Relaxed structures: Bi4Se2S

In Bi4Se2S, a fraction x of the Se atoms was replaced by Te. Every composition used one cell of 14 atoms with 4 of these sites, and the atoms and the lattice relaxed.

Bi4Se2S (C2/m), relaxed in r2SCAN+D3(BJ) (VASP):
{"group": "C2/m", "cell": {"a": 7.32, "b": 4.226, "c": 13.759, "beta": 100.22}, "sites": [["Bi", "4i", 0.1454, 0, 0.4356], ["Bi", "4i", 0.2095, 0.5, 0.1277], ["S", "2a", 0, 0, 0], ["Se", "4i", 0.0867, 0.5, 0.7599]]}

Bi4Se2S (C2/m), relaxed in rev-vdW-DF2 (Quantum ESPRESSO):
{"group": "C2/m", "cell": {"a": 7.367, "b": 4.259, "c": 13.532, "beta": 100.48}, "sites": [["Bi", "4i", 0.1449, 0, 0.4334], ["Bi", "4i", 0.2101, 0.5, 0.1293], ["S", "2a", 0, 0, 0], ["Se", "4i", 0.0849, 0.5, 0.7544]]}

Bi8TeSe3S2 (Pm), relaxed in rev-vdW-DF2 (Quantum ESPRESSO):
{"group": "Pm", "cell": {"a": 7.408, "b": 4.291, "c": 13.679, "beta": 100.56}, "sites": [["Bi", "1a", 0.1468, 0, 0.4329], ["Bi", "1a", 0.2981, 0, 0.8776], ["Bi", "1a", 0.7123, 0, 0.1324], ["Bi", "1a", 0.845, 0, 0.556], ["Bi", "1b", 0.2089, 0.5, 0.1305], ["Bi", "1b", 0.3619, 0.5, 0.5614], ["Bi", "1b", 0.6405, 0.5, 0.4237], ["Bi", "1b", 0.7856, 0.5, 0.877], ["S", "1a", 0.9986, 0, 0.0029], ["S", "1b", 0.5042, 0.5, 0.0072], ["Se", "1a", 0.413, 0, 0.2445], ["Se", "1a", 0.5851, 0, 0.7612], ["Se", "1b", 0.9177, 0.5, 0.2468], ["Te", "1b", 0.0824, 0.5, 0.7457]]}

Bi4TeSeS (P21/m), relaxed in rev-vdW-DF2 (Quantum ESPRESSO):
{"group": "P2_1/m", "cell": {"a": 7.463, "b": 4.318, "c": 13.819, "beta": 100.39}, "sites": [["Bi", "2e", 0.0503, 0.75, 0.8769], ["Bi", "2e", 0.1095, 0.25, 0.5618], ["Bi", "2e", 0.4014, 0.25, 0.434], ["Bi", "2e", 0.4664, 0.75, 0.1262], ["S", "2e", 0.2556, 0.25, 0.0044], ["Se", "2e", 0.3339, 0.75, 0.76], ["Te", "2e", 0.1639, 0.75, 0.2525]]}

Bi8Te3SeS2 (Pm), relaxed in rev-vdW-DF2 (Quantum ESPRESSO):
{"group": "Pm", "cell": {"a": 7.509, "b": 4.349, "c": 13.908, "beta": 100.51}, "sites": [["Bi", "1a", 0.1353, 0, 0.4296], ["Bi", "1a", 0.2955, 0, 0.8824], ["Bi", "1a", 0.7164, 0, 0.1271], ["Bi", "1a", 0.8553, 0, 0.5628], ["Bi", "1b", 0.2022, 0.5, 0.1261], ["Bi", "1b", 0.3488, 0.5, 0.5535], ["Bi", "1b", 0.6516, 0.5, 0.435], ["Bi", "1b", 0.7916, 0.5, 0.8797], ["S", "1a", 0.9987, 0, 0.0018], ["S", "1b", 0.5049, 0.5, 0.0065], ["Se", "1b", 0.9153, 0.5, 0.2393], ["Te", "1a", 0.4171, 0, 0.2535], ["Te", "1a", 0.5812, 0, 0.75], ["Te", "1b", 0.0863, 0.5, 0.7526]]}

Bi4Te2S (C2/m), relaxed in r2SCAN+D3(BJ) (VASP):
{"group": "C2/m", "cell": {"a": 7.513, "b": 4.343, "c": 14.262, "beta": 100.16}, "sites": [["Bi", "4i", 0.1467, 0, 0.4399], ["Bi", "4i", 0.2067, 0.5, 0.1191], ["S", "2a", 0, 0, 0], ["Te", "4i", 0.0855, 0.5, 0.757]]}

Bi4Te2S (C2/m), relaxed in rev-vdW-DF2 (Quantum ESPRESSO):
{"group": "C2/m", "cell": {"a": 7.572, "b": 4.376, "c": 13.981, "beta": 100.41}, "sites": [["Bi", "4i", 0.1462, 0, 0.438], ["Bi", "4i", 0.2071, 0.5, 0.1208], ["S", "2a", 0, 0, 0], ["Te", "4i", 0.084, 0.5, 0.7514]]}
